Relaxed structures from a DFT study of these cases:
- an O vacancy near the interface of amorphous HfO2 on amorphous In3GaZn2O8
- an O vacancy with added H near the interface of amorphous HfO2 on amorphous In3GaZn2O8

They can include metastable forms and reference structures, such as a clean host or a free molecule. Learned potentials proposed many of the starting structures, and made any amorphous part.

A periodic cell (Ga10HHf40In30O159Zn20, charge +3), relaxed in r2SCAN:
260
Lattice="11 0 0 0 11 0 0 0 26.6804" pbc="T T T"
O 5.154 3.295 0.058
In 1.729 9.255 0.193
O 4.299 5.823 0.351
O 5.012 10.987 0.526
Ga 0.808 4.076 0.703
O 3.453 8.285 0.779
In 9.592 1.843 0.914
O 10.493 5.391 0.925
O 0.474 7.729 1.098
Zn 4.88 1.767 1.21
O 6.984 5.405 1.398
Zn 6.907 7.462 1.447
O 7.352 9.656 1.49
O 8.883 7.368 1.65
In 9.553 9.422 1.767
O 0.632 10.181 1.821
O 0.527 2.618 1.861
In 1.781 0.932 1.998
Zn 5.709 4.093 1.971
O 1.921 4.955 2.039
In 4.824 9.508 1.984
Zn 7.159 0.485 2.134
In 3.628 6.522 2.151
In 8.821 5.252 2.312
O 9.194 0.412 2.444
O 6.391 2.288 2.426
Ga 0.703 6.378 2.357
O 3.475 2.032 2.647
O 9.077 3.199 2.741
O 5.363 7.617 2.798
O 3.028 10.337 2.967
Zn 3.03 3.789 3.309
O 4.613 4.96 3.363
O 2.046 7.224 3.372
In 1.438 9.138 3.548
O 5.689 10.764 3.542
O 10.531 5.797 3.666
Zn 7.599 2.451 3.901
In 10.919 3.473 3.862
O 10.28 9.098 3.903
Zn 4.047 0.684 4.02
O 0.635 1.312 4.106
O 7.953 5.588 4.266
In 9.921 0.167 4.463
In 5.836 6.469 4.58
In 9.281 7.344 4.63
O 7.334 8.041 4.799
O 7.986 0.7 4.892
O 1.877 3.655 4.937
In 6.686 9.899 5.157
O 3.839 6.744 5.619
O 7.108 3.103 5.676
O 9.899 3.591 5.683
O 1.953 9.253 5.712
H 2.347 10.177 5.724
O 3.142 0.651 5.794
Ga 8.154 4.618 5.859
In 1.389 1.722 6.009
In 2.61 5.175 6.237
O 4.811 9.486 6.198
O 6.338 5.496 6.36
O 10.751 0.16 6.455
O 9.983 7.905 6.525
Ga 3.484 8.253 6.548
Zn 5.531 3.605 6.845
In 7.632 1.409 6.906
Zn 0.281 9.262 6.912
Ga 4.427 0.109 7.029
O 7.439 10.323 7.071
O 5.533 1.562 7.211
O 3.821 4.146 7.51
O 8.839 5.29 7.471
O 1.012 5.49 7.46
In 10.576 3.98 7.713
Ga 9.213 7.038 7.919
O 0.936 2.241 7.973
O 9.034 2.297 8.142
Zn 6.358 6.087 8.144
O 2.808 8.038 8.225
In 10.382 0.613 8.549
O 7.597 7.539 8.71
O 6.317 4.02 8.783
O 0.587 9.824 8.77
O 4.277 10.658 8.783
Zn 1.481 6.689 8.947
In 7.195 9.678 8.967
Zn 5.346 1.343 9.304
O 10.462 7.048 9.297
Zn 2.033 2.095 9.534
O 7.113 0.803 9.602
In 4.313 4.468 9.564
In 2.569 9.712 9.621
In 8.052 3.507 9.714
O 9.165 10.025 9.67
O 10.087 4.271 9.812
O 5.293 6.407 9.797
O 3.955 2.451 9.891
O 2.645 5.675 10.23
Ga 10.546 8.828 10.254
O 10.404 1.238 10.52
O 2.243 0.486 10.694
O 1.363 8.108 10.711
Ga 9.816 5.958 10.8
O 6.407 9.116 10.826
In 7.017 7.105 10.963
O 8.025 5.293 11.144
In 3.798 7.191 11.133
In 8.481 0.577 11.189
O 1.617 2.991 11.253
O 9.129 7.717 11.315
O 3.651 9.208 11.471
O 8.394 2.69 11.655
In 10.552 3.051 11.654
Ga 5.231 10.093 11.827
Zn 0.741 0.42 11.886
In 3.577 1.93 11.948
O 4.062 4.105 12.053
In 2.031 4.827 12.126
O 10.804 9.71 12.085
O 5.426 0.892 12.211
O 10.865 5.264 12.18
O 5.45 6.797 12.522
In 1.321 8.354 12.822
Zn 8.033 4.215 12.884
O 7.92 10.614 12.912
O 2.648 6.647 13.114
In 9.14 8.824 13.129
O 10.772 1.536 13.177
Ga 4.997 5.123 13.242
O 2.588 0.984 13.536
O 5.226 9.831 13.722
O 6.386 4.082 13.765
O 10.699 7.502 13.867
O 1.23 3.95 13.954
O 7.744 7.675 14.05
Zn 5.896 7.987 14.076
Hf 6.386 0.45 14.274
O 9.211 4.524 14.38
Hf 10.949 5.582 14.396
Zn 3.356 10.4 14.386
Hf 1.204 2.056 14.704
O 2.265 8.771 14.661
Zn 9.844 0.724 14.781
O 4.322 5.324 14.97
O 5.175 1.928 15.072
O 8.114 0.405 15.354
Hf 3.14 7.009 15.373
O 0.539 10.944 15.37
Zn 8.283 6.731 15.592
O 10.476 2.428 15.702
O 4.896 7.991 15.705
Hf 5.815 3.904 15.758
O 1.475 5.936 15.816
O 2.478 2.398 16.226
O 9.975 5.939 16.242
O 5.889 10.791 16.191
O 7.477 2.773 16.323
O 3.132 10.724 16.313
Hf 9.238 3.849 16.439
O 6.946 5.448 16.371
Hf 1.371 9.733 16.709
Hf 4.345 1.227 16.871
O 7.634 7.958 17.043
Hf 5.811 8.954 17.242
Hf 7.788 0.909 17.319
O 4.685 3.41 17.338
O 2.504 7.843 17.275
O 10.801 8.289 17.367
O 0.13 4.133 17.594
O 9.487 10.69 17.641
Hf 0.645 6.42 17.668
Hf 2.003 3.326 17.92
O 9.222 2.09 18.228
O 8.606 4.645 18.209
O 5.953 1.289 18.325
Hf 9.044 8.812 18.334
Hf 7.063 6.026 18.353
O 5.306 7.4 18.443
O 4.493 9.924 18.541
O 7.232 10.042 18.528
O 1.292 10.673 18.482
O 3.361 1.901 18.682
O 2.188 5.193 18.713
O 0.883 2.138 19.115
Hf 10.476 0.571 19.231
Hf 10.036 3.687 19.435
O 5.97 4.832 19.362
Hf 3.608 8.159 19.4
Hf 5.233 3.015 19.456
O 10.671 5.883 19.5
O 8.339 7.193 19.48
O 1.488 7.724 19.731
O 10.005 9.494 19.993
Hf 2.502 0.681 20.099
Hf 5.904 10.728 20.054
O 6.816 2.447 20.514
Hf 1.521 5.784 20.644
O 4.512 1.051 20.741
O 9.815 1.947 20.691
O 8.709 4.511 20.74
O 3.615 6.595 20.685
O 2.715 9.713 20.745
O 5.085 9.056 20.923
O 0.632 0.191 21.001
O 0.483 3.994 21.023
Hf 9.285 6.359 21.138
O 4.281 3.701 21.161
Hf 0.701 9.079 21.19
O 7.344 10.696 21.388
O 2.295 1.931 21.722
O 0.096 6.979 21.88
Hf 7.471 3.5 21.996
Hf 0.307 2.148 22.069
O 8.006 7.623 22.077
Hf 4.379 5.491 22.242
O 6.393 5.219 22.388
O 2.243 5.613 22.544
Hf 3.895 9.136 22.594
Hf 8.209 9.534 22.641
Hf 4.14 2.156 22.666
O 1.954 8.55 22.821
O 10.221 9.408 22.784
O 4.182 0.027 23.132
O 8.832 5.391 23.094
O 6.185 2.361 23.27
O 8.898 2.615 23.257
O 4.806 7.389 23.302
O 0.611 0.674 23.718
O 4.051 4.048 23.665
O 0.43 3.257 23.797
Hf 7.224 6.615 23.782
Hf 1.337 6.855 23.817
O 8.608 10.915 24.244
O 7.268 8.669 24.25
Hf 9.72 4.197 24.51
O 3.221 1.843 24.584
Hf 7.535 1.69 24.653
Hf 10.502 10.26 24.672
O 6.111 0.203 24.94
O 10.909 5.91 24.909
O 3.658 9.203 24.901
O 5.725 5.793 25.009
O 2.791 6.297 25.055
O 0.55 8.498 25.229
Hf 4.102 0.119 25.268
Hf 1.167 1.905 25.256
O 8.016 3.5 25.476
O 8.375 6.296 25.514
Hf 3.854 4.365 25.633
Hf 4.462 7.404 25.612
Hf 7.264 9.882 26.051
O 10.822 0.587 26.178
O 10.569 3.139 26.17
Zn 6.916 4.86 26.242
O 9.272 9.15 26.231
O 2.144 3.545 26.251
Hf 10.04 7.128 26.35
O 2.363 0.346 26.537
O 6.036 8.293 26.541
O 7.909 0.943 26.636

A periodic cell (Ga10HHf40In30O159Zn20, charge +3), relaxed in r2SCAN:
260
Lattice="11 0 0 0 11 0 0 0 26.6804" pbc="T T T"
O 5.189 3.314 0.027
In 1.712 9.254 0.238
O 4.304 5.824 0.348
O 5.027 0.011 0.52
Ga 0.815 4.089 0.715
O 3.462 8.293 0.748
In 9.618 1.849 0.919
O 10.488 5.393 0.923
O 0.441 7.74 1.091
Zn 4.872 1.801 1.175
O 6.99 5.396 1.395
Zn 6.9 7.447 1.439
O 7.361 9.658 1.484
O 8.868 7.362 1.642
In 9.565 9.411 1.776
O 0.534 2.627 1.872
O 0.644 10.178 1.88
Zn 7.165 0.531 2.003
In 1.791 0.934 1.993
Zn 5.712 4.105 1.991
O 1.911 4.983 2.047
In 4.826 9.515 1.959
In 3.626 6.539 2.138
In 8.826 5.255 2.319
O 9.189 0.42 2.441
O 6.384 2.298 2.429
Ga 0.702 6.418 2.374
O 3.474 2.08 2.586
O 9.087 3.201 2.754
O 5.367 7.631 2.8
O 3.063 10.366 2.947
Zn 3.014 3.809 3.31
O 2.061 7.288 3.322
O 4.605 4.975 3.364
O 5.706 10.789 3.503
O 10.532 5.814 3.673
In 1.477 9.204 3.67
Zn 7.607 2.443 3.898
In 10.932 3.475 3.882
O 10.225 9.093 3.897
Zn 4.085 0.756 3.953
O 0.673 1.29 4.095
O 7.94 5.601 4.271
In 9.957 0.168 4.436
In 5.792 6.466 4.594
In 9.264 7.341 4.648
O 8.035 0.704 4.939
O 1.871 3.629 4.935
O 7.291 8.028 4.883
In 6.807 9.948 4.997
O 3.795 6.729 5.635
O 3.341 0.875 5.734
O 7.101 3.089 5.671
O 9.878 3.605 5.677
O 1.799 9.165 5.73
Ga 8.14 4.611 5.857
In 1.444 1.597 6
In 2.604 5.124 6.248
O 4.725 9.407 6.238
O 6.32 5.489 6.364
O 10.711 0.175 6.456
O 9.882 7.945 6.548
Ga 3.167 8.217 6.474
In 7.613 1.399 6.936
Zn 5.525 3.617 6.863
H 5.37 9.078 6.886
Zn 0.261 9.255 6.894
Ga 4.429 0.215 7.021
O 7.087 10.32 7.055
O 5.554 1.637 7.308
O 8.821 5.266 7.487
O 0.996 5.481 7.451
O 3.819 4.152 7.55
In 10.58 3.956 7.693
O 0.967 2.216 7.949
Ga 9.194 7.014 7.932
O 9.035 2.281 8.147
Zn 6.34 6.073 8.157
O 2.809 8.001 8.254
In 10.42 0.621 8.551
O 7.576 7.537 8.713
O 4.273 10.65 8.731
O 6.325 4.045 8.808
O 0.589 9.814 8.769
Zn 1.477 6.664 8.95
In 7.23 9.67 8.987
O 10.46 7.041 9.295
Zn 5.359 1.32 9.351
Zn 2.048 2.095 9.529
O 7.129 0.774 9.607
In 4.319 4.461 9.596
In 2.571 9.702 9.6
O 9.183 10.027 9.643
In 8.069 3.529 9.708
O 10.104 4.266 9.807
O 5.286 6.41 9.814
O 3.968 2.438 9.91
O 2.637 5.662 10.242
Ga 10.56 8.825 10.244
O 10.416 1.236 10.522
O 2.249 0.477 10.68
O 1.364 8.1 10.725
Ga 9.825 5.961 10.801
O 6.424 9.114 10.843
In 7.01 7.098 10.976
O 8.038 5.296 11.149
In 3.781 7.192 11.132
In 8.5 0.581 11.195
O 1.625 2.983 11.253
O 9.129 7.722 11.306
O 3.661 9.213 11.45
O 8.401 2.692 11.647
In 10.561 3.051 11.654
Ga 5.237 10.087 11.831
Zn 0.756 0.416 11.885
In 3.576 1.923 11.957
O 4.066 4.1 12.059
In 2.034 4.82 12.135
O 10.799 9.714 12.078
O 5.43 0.889 12.207
O 10.868 5.262 12.181
O 5.441 6.799 12.528
In 1.313 8.354 12.828
Zn 8.037 4.209 12.885
O 7.927 10.62 12.914
O 2.643 6.645 13.122
In 9.136 8.823 13.121
O 10.773 1.531 13.174
Ga 4.998 5.124 13.246
O 2.581 0.972 13.532
O 5.226 9.83 13.724
O 6.39 4.085 13.766
O 10.692 7.501 13.867
O 1.227 3.943 13.956
O 7.742 7.671 14.044
Zn 5.895 7.985 14.08
Hf 6.388 0.45 14.276
O 9.215 4.52 14.38
Hf 10.95 5.582 14.396
Zn 3.357 10.395 14.389
Hf 1.2 2.048 14.707
O 2.263 8.771 14.661
Zn 9.842 0.717 14.775
O 4.323 5.322 14.973
O 5.176 1.927 15.069
O 8.114 0.401 15.357
Hf 3.14 7.008 15.371
O 0.538 10.94 15.37
Zn 8.285 6.734 15.59
O 10.473 2.42 15.702
O 4.895 7.991 15.707
Hf 5.818 3.903 15.759
O 1.476 5.933 15.814
O 2.479 2.395 16.223
O 9.977 5.939 16.239
O 5.889 10.789 16.189
O 7.479 2.772 16.322
O 3.132 10.723 16.314
Hf 9.241 3.848 16.438
O 6.949 5.448 16.369
Hf 1.371 9.732 16.712
Hf 4.348 1.225 16.871
O 7.639 7.959 17.041
Hf 5.815 8.954 17.243
Hf 7.793 0.909 17.321
O 4.686 3.408 17.336
O 2.503 7.843 17.273
O 10.803 8.289 17.369
O 0.134 4.131 17.589
O 9.492 10.691 17.643
Hf 0.648 6.418 17.667
Hf 2.008 3.326 17.918
O 9.225 2.09 18.23
O 8.612 4.646 18.206
O 5.956 1.289 18.323
Hf 9.047 8.813 18.336
Hf 7.069 6.025 18.352
O 5.311 7.401 18.443
O 4.498 9.925 18.539
O 7.236 10.043 18.529
O 1.294 10.674 18.484
O 3.363 1.899 18.68
O 2.19 5.192 18.711
O 0.886 2.141 19.115
Hf 10.48 0.572 19.234
Hf 10.043 3.687 19.433
O 5.976 4.829 19.358
Hf 3.614 8.162 19.401
Hf 5.237 3.013 19.455
O 10.677 5.883 19.498
O 8.344 7.193 19.48
O 1.494 7.726 19.732
O 10.009 9.495 19.996
Hf 2.506 0.684 20.101
Hf 5.91 10.729 20.056
O 6.82 2.441 20.513
Hf 1.527 5.785 20.644
O 4.516 1.053 20.738
O 9.819 1.949 20.692
O 8.711 4.51 20.731
O 3.622 6.591 20.677
O 2.721 9.717 20.743
O 5.09 9.057 20.92
O 0.635 0.193 21.004
O 0.485 3.996 21.026
Hf 9.293 6.356 21.136
O 4.283 3.7 21.156
Hf 0.707 9.08 21.19
O 7.348 10.69 21.393
O 2.298 1.933 21.726
O 0.102 6.98 21.879
Hf 7.483 3.493 21.993
Hf 0.309 2.15 22.074
O 8.017 7.619 22.077
Hf 4.386 5.492 22.236
O 6.4 5.21 22.385
O 2.25 5.62 22.542
Hf 3.904 9.139 22.596
Hf 8.22 9.529 22.644
Hf 4.146 2.159 22.665
O 1.963 8.553 22.818
O 10.232 9.407 22.789
O 4.187 0.037 23.126
O 8.84 5.381 23.086
O 6.194 2.36 23.27
O 8.91 2.608 23.255
O 4.816 7.382 23.288
O 0.617 0.677 23.724
O 4.053 4.05 23.659
O 0.44 3.259 23.802
Hf 7.231 6.603 23.778
Hf 1.342 6.861 23.817
O 7.276 8.658 24.249
O 8.617 10.908 24.253
Hf 9.726 4.197 24.514
Hf 7.543 1.686 24.649
O 3.231 1.847 24.591
Hf 10.517 10.255 24.678
O 6.124 0.195 24.936
O 10.914 5.911 24.904
O 3.695 9.202 24.87
O 5.729 5.793 25.005
O 2.798 6.296 25.051
O 0.567 8.502 25.232
Hf 4.111 0.116 25.262
Hf 1.176 1.907 25.261
O 8.027 3.491 25.475
O 8.376 6.277 25.504
Hf 3.854 4.37 25.626
Hf 4.469 7.404 25.599
Hf 7.279 9.867 26.04
O 10.834 0.582 26.191
O 10.584 3.139 26.172
Zn 6.899 4.829 26.243
O 9.281 9.146 26.228
O 2.155 3.543 26.268
Hf 10.033 7.119 26.346
O 2.368 0.328 26.532
O 6.04 8.294 26.539
O 7.915 0.949 26.645

A periodic cell (Ga10HHf40In30O159Zn20, charge +3), relaxed in HSE06:
260
Lattice="11 0 0 0 11 0 0 0 26.6804" pbc="T T T"
O 5.131 3.324 0.088
In 1.722 9.251 0.199
O 4.288 5.849 0.349
O 4.987 0.009 0.551
Ga 0.803 4.069 0.711
O 3.452 8.304 0.773
In 9.606 1.834 0.914
O 10.493 5.391 0.93
O 0.482 7.723 1.09
Zn 4.862 1.79 1.232
O 7.002 5.412 1.407
Zn 6.907 7.474 1.446
O 7.365 9.659 1.473
O 8.892 7.38 1.641
In 9.547 9.432 1.765
O 0.625 10.178 1.82
O 0.529 2.604 1.861
In 1.778 0.924 1.98
Zn 5.724 4.104 1.98
O 1.915 4.956 2.04
In 4.805 9.518 1.984
Zn 7.151 0.488 2.105
In 3.633 6.533 2.148
In 8.831 5.263 2.32
O 9.194 0.415 2.445
O 6.388 2.288 2.44
Ga 0.704 6.377 2.352
O 3.449 2.033 2.656
O 9.091 3.215 2.747
O 5.354 7.63 2.797
O 3.005 10.338 2.958
Zn 3.022 3.799 3.312
O 2.051 7.239 3.343
O 4.61 4.976 3.356
In 1.428 9.135 3.536
O 5.677 10.749 3.543
O 10.529 5.819 3.663
Zn 7.613 2.44 3.902
In 10.915 3.472 3.872
O 10.277 9.104 3.901
Zn 4.032 0.678 4.011
O 0.599 1.335 4.124
O 7.966 5.603 4.272
In 9.915 0.164 4.462
In 5.832 6.474 4.579
In 9.275 7.356 4.632
O 7.327 8.047 4.789
O 7.986 0.681 4.898
O 1.873 3.66 4.948
In 6.669 9.893 5.157
O 3.825 6.734 5.627
O 7.128 3.098 5.681
O 9.908 3.607 5.689
O 1.945 9.257 5.694
H 2.337 10.173 5.709
O 3.123 0.657 5.783
Ga 8.159 4.619 5.854
In 1.375 1.715 6.007
O 4.788 9.49 6.185
In 2.611 5.164 6.253
O 6.34 5.497 6.344
O 10.738 0.155 6.457
O 9.98 7.895 6.522
Ga 3.469 8.252 6.538
In 7.624 1.395 6.899
Zn 5.546 3.603 6.851
Zn 0.277 9.264 6.91
Ga 4.41 0.114 7.009
O 7.389 10.322 7.074
O 5.531 1.555 7.196
O 3.84 4.165 7.516
O 8.841 5.285 7.467
O 1.022 5.465 7.474
In 10.575 3.975 7.71
Ga 9.224 7.024 7.92
O 0.931 2.234 7.965
O 9.018 2.269 8.143
Zn 6.369 6.076 8.137
O 2.788 8.048 8.209
In 10.385 0.611 8.55
O 7.606 7.532 8.698
O 6.328 4.016 8.791
O 0.583 9.826 8.771
O 4.202 10.695 8.752
Zn 1.493 6.683 8.952
In 7.228 9.664 8.969
Zn 5.329 1.324 9.284
O 10.463 7.041 9.301
Zn 2.041 2.082 9.533
O 7.088 0.76 9.62
In 4.32 4.465 9.562
In 2.559 9.707 9.621
In 8.062 3.513 9.705
O 9.175 10.023 9.667
O 10.079 4.263 9.797
O 5.296 6.393 9.797
O 3.962 2.46 9.9
O 2.665 5.675 10.239
Ga 10.55 8.825 10.253
O 10.389 1.228 10.518
O 2.237 0.478 10.702
O 1.357 8.117 10.714
Ga 9.813 5.95 10.798
O 6.423 9.097 10.816
In 7.013 7.09 10.946
O 8.028 5.293 11.137
In 3.813 7.176 11.146
In 8.468 0.582 11.181
O 1.61 2.991 11.239
O 9.12 7.707 11.304
O 3.684 9.189 11.421
O 8.403 2.692 11.633
In 10.557 3.039 11.637
Ga 5.248 10.078 11.817
Zn 0.727 0.41 11.884
In 3.577 1.92 11.941
O 4.051 4.088 12.071
In 2.034 4.812 12.118
O 10.801 9.692 12.09
O 5.415 0.875 12.211
O 10.866 5.241 12.163
O 5.46 6.776 12.521
In 1.301 8.32 12.817
Zn 8.023 4.2 12.881
O 7.929 10.618 12.902
O 2.651 6.637 13.092
In 9.131 8.812 13.104
O 10.784 1.546 13.175
Ga 4.985 5.111 13.249
O 2.604 0.996 13.535
O 5.23 9.823 13.711
O 6.378 4.078 13.768
O 10.686 7.475 13.84
O 1.239 3.947 13.94
O 7.751 7.717 14.082
Zn 5.895 7.978 14.073
Hf 6.388 0.439 14.271
O 9.206 4.517 14.377
Hf 10.945 5.56 14.38
Zn 3.35 10.396 14.384
O 2.26 8.766 14.629
Hf 1.215 2.054 14.696
Zn 9.852 0.741 14.795
O 4.329 5.329 14.976
O 5.193 1.921 15.078
O 8.112 0.422 15.351
Hf 3.129 7.013 15.366
O 0.549 10.954 15.38
Zn 8.287 6.74 15.602
O 10.492 2.447 15.696
O 4.888 7.988 15.704
Hf 5.824 3.904 15.762
O 1.47 5.927 15.794
O 2.481 2.397 16.229
O 9.983 5.932 16.229
O 5.895 10.786 16.193
O 7.482 2.778 16.336
O 3.138 10.72 16.314
Hf 9.242 3.851 16.444
O 6.955 5.445 16.377
Hf 1.377 9.736 16.718
Hf 4.348 1.234 16.869
O 7.631 7.949 17.066
O 2.468 7.84 17.238
Hf 5.807 8.949 17.242
Hf 7.785 0.91 17.318
O 4.697 3.392 17.333
O 10.79 8.289 17.376
O 0.129 4.136 17.599
Hf 0.64 6.415 17.644
O 9.474 10.694 17.655
Hf 1.998 3.325 17.918
O 9.23 2.093 18.225
O 8.621 4.657 18.211
O 5.952 1.282 18.333
Hf 9.041 8.816 18.349
Hf 7.072 6.026 18.357
O 5.309 7.402 18.45
O 4.497 9.913 18.548
O 7.224 10.039 18.527
O 1.29 10.68 18.485
O 3.364 1.912 18.686
O 2.18 5.195 18.701
O 0.888 2.141 19.118
Hf 10.478 0.579 19.233
O 5.974 4.821 19.344
Hf 10.04 3.693 19.437
Hf 3.641 8.162 19.448
Hf 5.238 3.011 19.463
O 10.684 5.899 19.501
O 8.343 7.196 19.493
O 1.524 7.739 19.754
O 10.016 9.503 19.996
Hf 5.895 10.723 20.048
Hf 2.5 0.693 20.101
O 6.816 2.448 20.526
Hf 1.529 5.794 20.635
O 4.51 1.047 20.741
O 9.825 1.956 20.69
O 8.71 4.514 20.74
O 3.627 6.568 20.687
O 2.717 9.734 20.766
O 5.066 9.043 20.926
O 0.635 0.204 20.998
O 0.484 4.003 21.018
Hf 9.296 6.358 21.138
O 4.304 3.698 21.18
Hf 0.709 9.089 21.193
O 7.328 10.666 21.383
O 2.301 1.939 21.725
O 0.106 6.987 21.879
Hf 7.468 3.509 22.002
Hf 0.317 2.16 22.064
O 8.026 7.62 22.089
Hf 4.375 5.488 22.263
O 6.393 5.229 22.397
O 2.242 5.619 22.541
Hf 3.891 9.151 22.615
Hf 8.215 9.532 22.642
Hf 4.147 2.156 22.674
O 1.957 8.555 22.827
O 10.225 9.416 22.787
O 4.197 0.037 23.147
O 8.831 5.385 23.089
O 6.189 2.365 23.28
O 8.883 2.626 23.269
O 4.801 7.398 23.305
O 0.606 0.685 23.716
O 4.05 4.043 23.68
O 0.415 3.259 23.8
Hf 7.232 6.614 23.78
Hf 1.337 6.857 23.812
O 7.28 8.666 24.248
O 8.606 10.911 24.247
Hf 9.71 4.207 24.522
O 3.217 1.836 24.594
Hf 7.537 1.695 24.659
Hf 10.508 10.266 24.671
O 10.912 5.919 24.909
O 3.669 9.213 24.893
O 6.115 0.209 24.967
O 5.726 5.806 25.013
O 2.799 6.304 25.045
Hf 1.163 1.916 25.249
O 0.558 8.509 25.233
Hf 4.104 0.125 25.283
O 8.009 3.502 25.482
O 8.389 6.281 25.505
Hf 3.844 4.386 25.643
Hf 4.465 7.417 25.609
Hf 7.285 9.879 26.039
O 10.825 0.596 26.17
O 10.564 3.14 26.177
O 2.135 3.554 26.249
Zn 6.917 4.871 26.247
O 9.288 9.151 26.229
Hf 10.045 7.13 26.356
O 2.353 0.332 26.541
O 6.04 8.307 26.532
O 7.927 0.947 26.637
